Relaxed structures from a DFT study of Mo on Ga's site in GaAl7N8 (Cm)

They can include metastable forms and reference structures, such as a clean host or a free molecule. Learned potentials proposed many of the starting structures, and made any amorphous part.

A periodic cell (Al28Ga3MoN32, charge +3), relaxed in r2SCAN:
64
Lattice="-5.0094 -6.2314 -5.3961 5.0094 -6.2314 5.3961 -5.0098 -6.2314 5.3975" pbc="T T T"
Al -5.03 -7.794 -2.611
N -4.382 -9.349 -1.844
Al -2.493 -9.343 -1.806
N -4.412 -6.23 -1.806
Al -2.503 -6.229 -1.799
Al -2.493 -3.116 -1.805
N -6.933 -12.461 0.003
N -6.968 -9.346 -0.002
Ga -5.008 -9.345 -0.01
N -1.899 -9.343 -0.001
N -1.95 -6.23 -0.006
Ga -0.005 -6.23 -0.001
N -1.899 -3.115 -0.001
Al -7.411 -10.89 0.914
N -4.391 -10.94 0.914
N 0.597 -10.909 0.893
Al -2.527 -10.824 0.947
N -4.392 -7.754 0.915
Al -2.501 -7.775 0.899
N 0.618 -7.82 0.93
Al -2.5 -4.684 0.899
N 0.619 -4.64 0.929
N 0.598 -1.551 0.892
Al -5.031 -7.862 2.648
N -6.91 -14.016 2.7
Al -5.002 -14 2.704
N -1.894 -14.023 2.7
N -6.91 -10.905 2.7
Al -5.002 -10.922 2.704
N -1.894 -10.899 2.7
N -1.905 -7.791 2.699
Al 0.003 -7.794 2.699
N -1.905 -4.668 2.699
Al 0.003 -4.666 2.698
Al -0.021 -10.897 2.786
Al 2.471 -6.23 3.502
N -4.415 -15.573 3.592
Al -2.511 -15.582 3.595
N -4.385 -12.462 3.564
Al -2.498 -12.461 3.605
N -4.415 -9.35 3.593
Al -2.511 -9.34 3.595
N 0.627 -9.342 3.553
N -4.401 -6.23 3.601
Al -2.388 -6.229 3.577
N 0.596 -6.23 3.602
Al -5.028 -15.494 5.358
N -1.9 -12.461 5.396
Al 0 -12.461 5.402
Al -5.028 -9.428 5.358
N -1.959 -9.345 5.394
Ga 0.001 -9.346 5.387
Mo -4.971 -6.229 5.39
Al 0.011 -6.23 5.394
N 3.167 -6.228 5.393
Al -2.501 -14.01 6.289
Al -2.501 -10.912 6.289
N 0.617 -10.936 6.311
Al 2.483 -7.866 6.342
Al -2.402 -7.801 6.31
N 0.619 -7.751 6.311
Al -0.022 -10.829 8.044
N -1.894 -14.016 8.096
N -1.894 -10.906 8.096

A periodic cell (Al28Ga3MoN32, charge +1, atomic moments summing to 1.8 μB), relaxed in r2SCAN:
64
Lattice="-5.0094 -6.2314 -5.3961 5.0094 -6.2314 5.3961 -5.0098 -6.2314 5.3975" pbc="T T T"
Al -5.025 -7.811 -2.645
N -4.377 -9.359 -1.831
Al -2.487 -9.349 -1.8
N -4.417 -6.23 -1.815
Al -2.508 -6.229 -1.804
Al -2.486 -3.11 -1.8
N -6.994 -12.461 0.003
Al -5.028 -12.461 0.003
Ga -5.007 -9.352 -0.007
N -6.96 -9.337 -0.006
N -1.903 -9.345 0.001
Al -0.01 -9.29 -0.011
Al -5.001 -6.23 -0.006
N -1.957 -6.23 -0.005
Ga -0.007 -6.23 -0.005
Al -0.011 -3.169 -0.011
N -1.903 -3.114 0.001
Al -7.472 -10.866 0.929
N -4.403 -10.942 0.919
Al -2.504 -10.889 0.912
N -4.392 -7.761 0.9
Al -2.501 -7.79 0.897
N 0.619 -7.804 0.923
Al -2.502 -4.67 0.897
N 0.619 -4.656 0.924
N 0.628 -10.794 0.964
N 0.627 -1.665 0.964
N -6.898 -14.018 2.71
Al -4.997 -14.011 2.705
N -1.902 -14.025 2.704
N -6.898 -10.904 2.71
Al -4.997 -10.912 2.705
N -1.902 -10.896 2.704
Al -5.023 -7.821 2.653
N -1.89 -7.797 2.691
Al 0.011 -7.788 2.699
N -1.89 -4.662 2.691
Al 0.01 -4.672 2.699
Al -0.015 -10.88 2.751
N -4.368 -6.23 3.465
Al -2.447 -6.23 3.549
N -4.419 -15.582 3.595
Al -2.513 -15.581 3.591
N -4.381 -12.461 3.562
Al -2.49 -12.461 3.598
N -4.419 -9.341 3.595
Al -2.513 -9.341 3.591
N 0.633 -9.331 3.565
N 0.585 -6.229 3.607
Al 2.495 -6.23 3.577
N -1.894 -12.461 5.393
N -1.951 -9.354 5.39
Ga 0.002 -9.339 5.389
Mo -4.863 -6.23 5.392
N 3.079 -6.229 5.395
Al -2.5 -14.006 6.294
Al -2.501 -10.916 6.294
N 0.617 -10.93 6.296
Al -2.463 -7.825 6.325
Al 2.505 -7.802 6.308
N 0.606 -7.749 6.315
Al -0.014 -10.87 8.05
N -1.9 -14.015 8.091
N -1.901 -10.907 8.092

A periodic cell (Al28Ga3MoN32, charge -1), relaxed in r2SCAN:
64
Lattice="-5.0094 -6.2314 -5.3961 5.0094 -6.2314 5.3961 -5.0098 -6.2314 5.3975" pbc="T T T"
Al -5.042 -7.823 -2.664
N -4.383 -9.368 -1.827
Al -2.496 -9.338 -1.817
N -4.431 -6.23 -1.821
Al -2.522 -6.229 -1.836
Al -2.496 -3.121 -1.816
Ga -5.01 -9.376 -0.01
N -6.957 -9.346 -0.012
N -1.918 -9.331 -0.017
Al -0.028 -9.298 -0.009
Al -5.007 -6.231 -0.012
N -1.98 -6.23 -0.02
Ga -0.028 -6.23 -0.024
Al -0.028 -3.162 -0.009
N -1.919 -3.128 -0.016
Al -7.542 -10.895 0.905
N -4.366 -10.944 0.918
Al -2.444 -10.926 0.883
N -4.405 -7.775 0.877
Al -2.516 -7.792 0.894
N 0.609 -7.785 0.902
Al -2.516 -4.668 0.894
N 0.609 -4.675 0.903
N 0.617 -10.678 1.022
N 0.616 -1.782 1.022
Al -5.038 -7.805 2.645
N -6.892 -14.013 2.693
Al -4.995 -14.012 2.686
N -1.919 -14.03 2.715
N -6.891 -10.909 2.693
Al -4.995 -10.909 2.686
N -1.918 -10.892 2.715
Al -0.031 -10.868 2.732
N -1.88 -7.796 2.679
Al 0.017 -7.781 2.689
N -1.879 -4.663 2.679
Al 0.018 -4.679 2.689
N -4.359 -6.23 3.318
N -4.428 -15.583 3.584
Al -2.522 -15.597 3.59
N -4.386 -12.461 3.551
Al -2.496 -12.461 3.591
N -4.428 -9.338 3.585
Al -2.522 -9.325 3.589
N 0.626 -9.323 3.569
Al -2.498 -6.23 3.556
N 0.62 -6.23 3.592
Al 2.551 -6.23 3.612
N -1.902 -12.461 5.39
N -1.948 -9.344 5.384
Ga -0.001 -9.316 5.386
Mo -4.493 -6.229 5.381
N -1.899 -6.23 5.379
Al 0.01 -6.23 5.389
N 3.152 -6.229 5.387
Al -2.512 -14.018 6.283
Al -2.512 -10.904 6.283
N 0.604 -10.917 6.273
Al -2.533 -7.796 6.301
Al 2.564 -7.764 6.279
N 0.643 -7.748 6.313
Al -0.028 -10.886 8.041
N -1.916 -14.029 8.074
N -1.915 -10.894 8.074

A periodic cell (Al28Ga3MoN32, charge -1, atomic moments summing to 1.7 μB), relaxed in r2SCAN:
64
Lattice="-5.0094 -6.2314 -5.3961 5.0094 -6.2314 5.3961 -5.0098 -6.2314 5.3975" pbc="T T T"
Al -4.995 -7.796 -2.665
Al -7.519 -9.357 -1.808
N -4.382 -9.364 -1.82
Al -2.491 -9.36 -1.791
N -4.422 -6.241 -1.762
Al -2.52 -6.242 -1.789
Al -2.502 -3.131 -1.804
N -6.968 -9.366 -0.013
Ga -5.023 -9.359 0.005
N -1.919 -9.353 0.01
Al -0.001 -9.426 0.005
Al -5.012 -6.244 0.031
N -1.968 -6.241 0.01
Ga -0.011 -6.234 -0.001
N -1.927 -3.131 0.001
Al -7.511 -10.921 0.925
N -4.417 -10.936 0.935
Al -2.521 -10.897 0.914
N -4.413 -7.784 0.925
Al -2.518 -7.803 0.913
N 0.596 -7.835 0.887
Al -2.51 -4.677 0.904
N 0.604 -4.633 0.892
N 0.672 -10.824 1.014
N 0.681 -1.641 1.024
N -6.891 -14.023 2.731
Al -5.004 -14.023 2.721
N -1.894 -14.033 2.698
N -6.893 -10.929 2.726
Al -5.004 -10.921 2.712
N -1.893 -10.911 2.705
Al 0.014 -10.915 2.713
Al -5.034 -7.804 2.733
N -1.878 -7.817 2.693
Al 0.011 -7.818 2.671
N -1.873 -4.656 2.685
Al 0.014 -4.66 2.672
N -4.273 -6.214 3.354
N -4.406 -15.574 3.592
N -4.376 -12.471 3.562
Al -2.484 -12.471 3.592
N -4.398 -9.378 3.582
Al -2.508 -9.357 3.591
N 0.618 -9.347 3.576
Al 2.471 -6.261 3.567
Al -2.418 -6.233 3.561
N 0.561 -6.24 3.555
N -1.912 -12.472 5.399
N -1.959 -9.35 5.394
Al -5.018 -9.271 5.381
Ga -0.014 -9.35 5.392
N -1.891 -6.241 5.39
Al 0.037 -6.238 5.389
N 2.861 -6.239 5.397
Al -2.528 -14.042 6.274
Al -2.521 -10.91 6.289
N 0.604 -10.926 6.304
Al -2.478 -7.791 6.328
N 0.584 -7.776 6.336
Al 2.475 -7.819 6.302
N -1.939 -14.048 8.059
N -1.91 -10.92 8.088
Al 0 -10.883 8.084
Mo -0.098 -12.551 10.581

A periodic cell (Al28Ga3MoN32, charge -1, atomic moments summing to 3.1 μB), relaxed in r2SCAN:
64
Lattice="-5.0094 -6.2314 -5.3961 5.0094 -6.2314 5.3961 -5.0098 -6.2314 5.3975" pbc="T T T"
Al -5.009 -7.814 -2.646
Al -7.522 -9.359 -1.806
N -4.382 -9.377 -1.803
Al -2.494 -9.362 -1.792
N -4.42 -6.241 -1.775
Al -2.519 -6.24 -1.794
Al -2.494 -3.12 -1.799
N -6.964 -9.356 -0.009
Ga -5.02 -9.363 0.01
N -1.913 -9.358 0.008
Al -5.007 -6.24 0.024
N -1.969 -6.242 0.006
Ga -0.014 -6.237 -0.004
N -1.92 -3.128 0.005
N -4.424 -10.95 0.931
Al -7.511 -10.898 0.927
Al -2.523 -10.908 0.908
N -4.409 -7.785 0.915
Al -2.517 -7.808 0.904
N 0.602 -7.823 0.895
Al -2.515 -4.675 0.9
N 0.602 -4.651 0.894
N 0.669 -10.778 1.019
N 0.675 -1.72 1.063
N -6.891 -14.025 2.731
Al -5.001 -14.022 2.714
N -1.903 -14.034 2.705
N -6.896 -10.921 2.722
Al -5.004 -10.923 2.711
N -1.897 -10.912 2.701
Al 0.007 -10.906 2.721
Al -5.024 -7.804 2.72
N -1.878 -7.819 2.684
Al 0.012 -7.812 2.677
N -1.873 -4.655 2.681
Al 0.015 -4.664 2.678
N -4.279 -6.212 3.298
Al -2.437 -6.234 3.54
N -4.408 -15.573 3.588
N -4.38 -12.472 3.562
Al -2.488 -12.47 3.592
N -4.399 -9.377 3.581
Al -2.508 -9.357 3.587
N 0.626 -9.338 3.576
N 0.56 -6.239 3.572
Al 2.475 -6.242 3.576
Mo -5.016 -6.309 5.238
Al -5.009 -15.624 5.394
N -1.906 -12.471 5.395
N -1.954 -9.356 5.387
Al -5.014 -9.309 5.385
Ga -0.009 -9.346 5.389
N -1.946 -6.245 5.391
Al -0.003 -6.241 5.389
N 2.891 -6.244 5.393
Al -2.519 -14.031 6.284
Al -2.521 -10.913 6.284
N 0.602 -10.92 6.295
Al -2.486 -7.82 6.335
N 0.582 -7.766 6.327
Al 2.482 -7.811 6.304
N -1.926 -14.03 8.073
N -1.923 -10.912 8.077
Al -0.014 -10.888 8.084

A periodic cell (Al28Ga3MoN32, charge -3), relaxed in r2SCAN:
64
Lattice="-5.0094 -6.2314 -5.3961 5.0094 -6.2314 5.3961 -5.0098 -6.2314 5.3975" pbc="T T T"
Al -4.996 -7.756 -2.766
Al -7.522 -9.389 -1.793
N -4.385 -9.338 -1.844
Al -2.498 -9.337 -1.816
N -4.419 -6.242 -1.766
Al -2.517 -6.241 -1.797
Al -2.498 -3.145 -1.816
Al -0.01 -9.491 -0.006
N -6.937 -9.375 -0.022
Ga -5.005 -9.322 -0.002
N -1.933 -9.29 -0.004
Al -5.017 -6.242 0.031
N -1.964 -6.241 0.006
Ga -0.009 -6.24 -0.008
N -1.933 -3.192 -0.004
Al -0.01 -2.992 -0.007
Al -7.447 -10.96 0.892
Al -2.498 -10.841 0.934
N 0.598 -7.858 0.862
Al -2.527 -7.776 0.929
Al -2.527 -4.706 0.929
N 0.598 -4.623 0.862
N -4.405 -10.862 0.967
N 0.754 -10.852 0.962
N -4.416 -7.752 0.957
N 0.752 -1.629 0.961
Al 0.013 -10.958 2.631
Al -4.999 -14.052 2.722
N -1.908 -14.063 2.748
N -6.878 -14.008 2.723
N -6.877 -10.937 2.723
Al -4.999 -10.894 2.722
N -1.907 -10.882 2.748
N -1.857 -7.815 2.69
Al 0.024 -7.829 2.654
N -1.858 -4.668 2.69
Al 0.024 -4.653 2.654
Al -5.022 -7.731 2.813
N -4.374 -12.473 3.549
N -4.216 -6.241 3.508
N 0.584 -6.241 3.472
Al 2.514 -6.241 3.485
N -4.409 -15.599 3.601
Al -2.482 -12.472 3.585
N 0.624 -9.375 3.553
N -4.409 -9.347 3.6
Al -2.513 -9.325 3.603
Al -2.404 -6.242 3.631
N -1.92 -12.472 5.393
Ga 0.004 -9.392 5.395
N -1.928 -9.338 5.374
N -1.718 -6.241 5.398
Al 0.268 -6.241 5.385
N 2.458 -6.242 5.378
Mo 4.382 -6.239 5.375
Al -2.525 -14.065 6.251
Al -2.525 -10.88 6.251
Al 2.51 -7.874 6.33
Al -2.439 -7.753 6.288
N 0.593 -10.963 6.352
N 0.604 -7.852 6.363
N -1.934 -14.077 8.019
N -1.934 -10.867 8.019
Al -0.013 -10.983 8.209

A periodic cell (Al28Ga3MoN32, charge -3, atomic moments summing to 1.4 μB), relaxed in r2SCAN:
64
Lattice="-5.0094 -6.2314 -5.3961 5.0094 -6.2314 5.3961 -5.0098 -6.2314 5.3975" pbc="T T T"
Al -5.012 -7.745 -2.754
Al -7.529 -9.381 -1.79
N -4.39 -9.34 -1.847
Al -2.499 -9.348 -1.806
N -4.41 -6.242 -1.755
Al -2.51 -6.242 -1.792
Al -2.5 -3.135 -1.807
Al -0.014 -9.514 -0.006
N -6.94 -9.366 -0.014
Ga -5.003 -9.336 -0.004
N -1.936 -9.309 0.001
Al -5.018 -6.242 0.027
N -1.963 -6.241 0.012
Ga -0.009 -6.241 -0.002
N -1.935 -3.17 0.001
Al -0.013 -2.972 -0.005
Al -7.418 -10.955 0.908
Al -2.478 -10.893 0.916
N 0.594 -7.868 0.869
N -4.416 -7.759 0.938
Al -2.526 -7.788 0.92
Al -2.526 -4.694 0.919
N 0.595 -4.615 0.87
N -4.404 -10.874 0.966
N 0.786 -10.863 0.99
N 0.785 -1.62 0.988
Al -0.003 -10.971 2.643
N -6.868 -14.017 2.738
Al -4.989 -14.048 2.727
N -6.868 -10.928 2.738
Al -4.988 -10.898 2.727
N -1.88 -7.821 2.688
Al 0.001 -7.833 2.653
N -1.88 -4.661 2.687
Al 0.001 -4.649 2.654
N -1.92 -14.058 2.751
N -1.921 -10.886 2.751
Al -5.018 -7.757 2.769
N -4.242 -6.242 3.446
N 0.618 -9.375 3.548
N 0.544 -6.241 3.461
Al 2.454 -6.241 3.491
N -4.408 -15.601 3.601
N -4.374 -12.473 3.56
Al -2.485 -12.472 3.594
N -4.41 -9.343 3.601
Al -2.52 -9.332 3.606
Al -2.417 -6.24 3.617
N 2.45 -6.242 5.315
N -1.922 -12.472 5.402
Ga 0.007 -9.379 5.391
N -1.931 -9.347 5.382
N -1.74 -6.241 5.392
Al 0.251 -6.241 5.381
Mo 4.536 -6.241 5.366
Al -2.528 -14.061 6.265
N 0.594 -10.955 6.333
Al -2.527 -10.884 6.265
Al -2.409 -7.758 6.304
Al 2.53 -7.82 6.314
N 0.604 -7.84 6.362
N -1.932 -14.054 8.041
N -1.932 -10.891 8.041
Al -0.009 -10.957 8.167

A periodic cell (Al28Ga3MoN32, charge -3, atomic moments summing to 2.9 μB), relaxed in r2SCAN:
64
Lattice="-5.0094 -6.2314 -5.3961 5.0094 -6.2314 5.3961 -5.0098 -6.2314 5.3975" pbc="T T T"
Al -4.99 -7.767 -2.73
Al -7.517 -9.368 -1.806
N -4.393 -9.349 -1.825
Al -2.507 -9.342 -1.806
N -4.418 -6.241 -1.75
Al -2.516 -6.242 -1.787
Al -2.506 -3.14 -1.806
Al -0.028 -9.522 -0.016
N -6.945 -9.362 -0.024
Ga -5.013 -9.334 0.006
N -1.953 -9.308 0.003
N -1.973 -6.241 0.015
Ga -0.016 -6.241 -0.003
N -1.953 -3.174 0.003
Al -0.028 -2.962 -0.016
Al -7.438 -10.944 0.912
Al -2.505 -10.886 0.896
N 0.583 -7.861 0.859
N -4.425 -7.762 0.949
Al -2.533 -7.786 0.929
Al -2.532 -4.696 0.929
N 0.584 -4.621 0.859
N -4.423 -10.879 0.966
N 0.779 -10.803 1.029
N 0.778 -1.679 1.028
Al 0.015 -7.832 2.649
Al 0.015 -4.649 2.65
N -6.871 -14.012 2.74
Al -4.994 -14.043 2.728
N -1.899 -14.043 2.71
N -6.87 -10.933 2.741
Al -4.993 -10.903 2.728
N -1.899 -10.902 2.711
Al 0.019 -10.947 2.666
N -1.865 -7.823 2.691
N -1.865 -4.658 2.691
Al -5.031 -7.767 2.785
N -4.205 -6.241 3.415
N 0.553 -6.241 3.481
Al 2.476 -6.241 3.53
N -4.396 -15.584 3.593
N -4.37 -12.473 3.557
Al -2.481 -12.473 3.58
N -4.396 -9.36 3.594
N 0.617 -9.364 3.571
Al -2.508 -9.346 3.591
Al -2.391 -6.241 3.612
Mo 4.66 -6.24 5.248
N -1.926 -12.472 5.393
Al -0.014 -12.473 5.436
N -1.935 -9.351 5.372
Ga -0.003 -9.38 5.401
N -1.754 -6.241 5.4
Al 0.231 -6.242 5.386
N 2.518 -6.242 5.373
Al -2.542 -14.06 6.26
N 0.585 -10.953 6.345
Al -2.542 -10.885 6.26
Al -2.429 -7.77 6.308
Al 2.503 -7.828 6.293
N 0.585 -7.835 6.362
N -1.948 -14.059 8.039
N -1.949 -10.885 8.039
Al -0.022 -10.946 8.181

A periodic cell (Al28Ga3MoN32, charge -2, atomic moments summing to 3.7 μB), relaxed in r2SCAN:
64
Lattice="-5.0094 -6.2314 -5.3961 5.0094 -6.2314 5.3961 -5.0098 -6.2314 5.3975" pbc="T T T"
Al -5.004 -7.779 -2.727
Al -7.522 -9.365 -1.805
N -4.388 -9.355 -1.83
Al -2.5 -9.354 -1.805
N -4.416 -6.241 -1.774
Al -2.518 -6.241 -1.796
Al -2.5 -3.128 -1.805
N -6.95 -9.353 -0.02
Al -0.004 -9.413 -0.004
Ga -5.017 -9.342 -0.007
N -1.927 -9.34 0.004
Al -5.01 -6.242 0.02
N -1.969 -6.241 0.008
Ga -0.015 -6.241 -0.008
N -1.927 -3.143 0.005
Al -0.003 -3.068 -0.004
Al -7.461 -10.922 0.908
Al -2.534 -10.897 0.909
N -4.411 -7.773 0.924
Al -2.521 -7.798 0.917
N 0.602 -7.828 0.881
Al -2.521 -4.685 0.917
N 0.602 -4.653 0.881
N -4.435 -10.901 0.951
N 0.742 -10.751 1.005
N 0.743 -1.731 1.006
N -6.887 -14.019 2.729
Al -5.006 -14.038 2.719
N -1.911 -14.044 2.708
N -6.887 -10.926 2.729
Al -5.006 -10.908 2.719
N -1.911 -10.902 2.708
Al 0.005 -10.934 2.669
Al -5.012 -7.773 2.741
N -1.871 -7.824 2.689
Al 0.01 -7.823 2.666
N -1.871 -4.658 2.689
Al 0.01 -4.658 2.666
N -4.24 -6.241 3.388
N 0.551 -6.241 3.521
N -4.409 -15.586 3.593
N -4.378 -12.473 3.554
Al -2.484 -12.473 3.585
N -4.409 -9.36 3.593
N 0.622 -9.358 3.566
Al -2.513 -9.349 3.591
Al -2.424 -6.241 3.591
Al 2.464 -6.241 3.558
N -1.911 -12.473 5.393
N -1.94 -9.361 5.377
Ga -0.006 -9.373 5.389
N -1.818 -6.241 5.398
Al 0.127 -6.241 5.389
N 2.649 -6.241 5.383
Mo 4.796 -6.242 5.375
Al -2.519 -14.042 6.277
Al -2.519 -10.903 6.277
N 0.598 -10.942 6.319
Al -2.451 -7.791 6.304
N 0.573 -7.813 6.347
Al 2.475 -7.817 6.305
N -1.923 -14.036 8.066
N -1.923 -10.908 8.066
Al -0.002 -10.941 8.137

A periodic cell (Al28Ga3MoN32, atomic moments summing to 0.9 μB), relaxed in r2SCAN:
64
Lattice="-5.0094 -6.2314 -5.3961 5.0094 -6.2314 5.3961 -5.0098 -6.2314 5.3975" pbc="T T T"
Al -5.037 -7.816 -2.675
N -4.382 -9.359 -1.834
Al -2.494 -9.348 -1.806
N -4.426 -6.232 -1.82
Al -2.517 -6.23 -1.815
Al -2.496 -3.11 -1.802
N -1.901 -12.456 -0.004
Mo -9.68 -12.388 0.002
Ga -5.006 -9.358 -0.014
N -6.957 -9.334 -0.011
N -1.914 -9.337 -0.004
Al -0.025 -9.288 -0.01
Al -5.006 -6.232 -0.009
N -1.971 -6.23 -0.009
Ga -0.019 -6.226 -0.012
Al -0.025 -3.156 -0.007
N -1.918 -3.121 -0.006
Al -7.484 -10.856 0.931
N -4.402 -10.947 0.916
Al -2.485 -10.914 0.891
N -4.4 -7.769 0.89
Al -2.512 -7.791 0.899
N 0.611 -7.792 0.913
Al -2.514 -4.667 0.896
N 0.611 -4.662 0.912
N 0.639 -10.717 1.016
N 0.618 -1.72 0.978
Al -5.039 -7.819 2.649
N -6.898 -14.015 2.706
Al -4.999 -14.016 2.697
N -1.915 -14.027 2.707
N -6.893 -10.904 2.712
Al -4.995 -10.912 2.701
N -1.917 -10.894 2.706
N -1.884 -7.799 2.686
Al 0.013 -7.785 2.695
N -1.888 -4.659 2.686
Al 0.012 -4.672 2.693
Al -0.031 -10.874 2.756
N -4.362 -6.252 3.385
Al -2.479 -6.226 3.536
N -4.427 -15.591 3.593
Al -2.52 -15.585 3.589
N -4.387 -12.465 3.558
Al -2.496 -12.463 3.593
N -4.426 -9.343 3.59
Al -2.521 -9.336 3.589
N 0.625 -9.328 3.572
N 0.59 -6.229 3.602
Al 2.52 -6.226 3.605
N -1.899 -12.458 5.39
N -1.951 -9.348 5.386
Ga -0.002 -9.33 5.394
N -1.993 -6.228 5.393
Al -0.022 -6.233 5.394
Al -2.509 -14.006 6.288
Al -2.509 -10.909 6.287
N 0.607 -10.927 6.289
Al -2.514 -7.822 6.325
Al 2.536 -7.774 6.29
N 0.616 -7.746 6.315
N -1.917 -14.021 8.082
N -1.913 -10.903 8.081
Al -0.027 -10.896 8.053

A periodic cell (Al28Ga3MoN32, atomic moments summing to 2.5 μB), relaxed in r2SCAN:
64
Lattice="-5.0094 -6.2314 -5.3961 5.0094 -6.2314 5.3961 -5.0098 -6.2314 5.3975" pbc="T T T"
Al -5.018 -7.788 -2.669
N -4.383 -9.355 -1.829
Al -2.492 -9.346 -1.802
N -4.414 -6.228 -1.789
Al -2.513 -6.228 -1.801
Al -2.492 -3.11 -1.802
Ga -5.013 -9.358 -0.013
N -6.963 -9.341 -0.01
N -1.903 -9.35 0
Al -0.001 -9.331 0.002
Al -5 -6.227 0.006
N -1.963 -6.228 0.001
Ga -0.011 -6.229 -0.006
N -1.903 -3.106 -0.001
Al -0.001 -3.126 0.003
Al -7.492 -10.873 0.934
N -4.407 -10.94 0.925
Al -2.501 -10.906 0.902
N -4.396 -7.776 0.89
Al -2.506 -7.796 0.896
N 0.614 -7.806 0.908
Al -2.506 -4.66 0.896
N 0.614 -4.652 0.909
N 0.654 -10.773 1.008
N 0.653 -1.685 1.009
N -6.89 -14.012 2.717
Al -4.997 -14.012 2.709
N -1.908 -14.023 2.703
N -6.89 -10.907 2.717
Al -4.997 -10.906 2.709
N -1.908 -10.896 2.703
Al -0.008 -10.9 2.726
Al -5.023 -7.806 2.651
N -1.886 -7.802 2.685
Al 0.01 -7.796 2.687
N -1.886 -4.654 2.686
Al 0.01 -4.66 2.687
N -4.354 -6.228 3.369
Al -2.465 -6.228 3.532
N -4.418 -15.583 3.593
Al -2.514 -15.579 3.588
N -4.379 -12.459 3.562
Al -2.487 -12.459 3.594
N -4.419 -9.336 3.594
Al -2.514 -9.339 3.588
N 0.626 -9.334 3.566
N 0.572 -6.228 3.584
Al 2.485 -6.228 3.573
N -1.898 -12.459 5.395
N -1.954 -9.346 5.387
Ga -0.003 -9.329 5.382
Mo -4.888 -6.228 5.35
N -1.974 -6.228 5.387
Al -0.01 -6.228 5.39
N 3.025 -6.228 5.37
Al -2.507 -14.012 6.287
Al -2.507 -10.907 6.287
N 0.613 -10.911 6.286
Al -2.483 -7.815 6.33
Al 2.508 -7.782 6.298
N 0.602 -7.747 6.32
Al -0.014 -10.882 8.048
N -1.91 -14.017 8.08
N -1.91 -10.901 8.081

A periodic cell (Al28Ga3MoN32, charge +2, atomic moments summing to 0.9 μB), relaxed in r2SCAN:
64
Lattice="-5.0094 -6.2314 -5.3961 5.0094 -6.2314 5.3961 -5.0098 -6.2314 5.3975" pbc="T T T"
Al -5.023 -7.802 -2.643
N -4.381 -9.351 -1.847
Al -2.49 -9.346 -1.807
N -4.416 -6.23 -1.821
Al -2.507 -6.229 -1.806
Al -2.492 -3.109 -1.805
Mo -9.939 -12.45 0.016
N -6.961 -12.458 0.003
N -1.894 -12.456 0.003
N -6.967 -9.341 -0.006
Ga -5.007 -9.345 -0.013
N -1.906 -9.341 -0.004
Al -5.008 -6.232 -0.005
N -1.956 -6.227 -0.011
Ga -0.007 -6.228 -0.008
N -1.907 -3.111 -0.003
Al -7.444 -10.878 0.916
N -4.399 -10.94 0.912
Al -2.521 -10.854 0.929
N 0.586 -10.839 0.91
N -4.394 -7.756 0.906
Al -2.503 -7.779 0.896
N 0.618 -7.809 0.921
Al -2.503 -4.675 0.896
N 0.617 -4.647 0.921
N 0.609 -1.617 0.894
N -6.908 -14.016 2.699
Al -5.004 -14.006 2.698
N -1.895 -14.024 2.698
N -6.911 -10.902 2.698
Al -5.004 -10.915 2.699
N -1.899 -10.894 2.7
Al -5.028 -7.833 2.654
N -1.897 -7.792 2.692
Al 0.005 -7.788 2.694
N -1.897 -4.663 2.692
Al 0.005 -4.669 2.693
Al -0.019 -10.886 2.765
N -4.367 -6.242 3.545
Al 2.485 -6.224 3.544
N -4.418 -15.577 3.585
Al -2.512 -15.58 3.589
N -4.386 -12.461 3.556
Al -2.496 -12.459 3.595
N -4.42 -9.347 3.585
Al -2.514 -9.338 3.591
N 0.627 -9.336 3.554
Al -2.422 -6.227 3.564
N 0.59 -6.228 3.6
Al -5.029 -15.496 5.359
N -1.899 -12.46 5.387
Al -5.03 -9.418 5.361
N -1.956 -9.347 5.391
Ga 0.001 -9.344 5.387
Al -0.006 -6.227 5.391
Al -2.502 -14.005 6.29
Al -2.501 -10.914 6.288
N 0.615 -10.938 6.303
Al -2.439 -7.809 6.312
Al 2.49 -7.827 6.327
N 0.609 -7.748 6.308
N -1.9 -14.012 8.093
N -1.895 -10.906 8.092
Al -0.014 -10.862 8.051
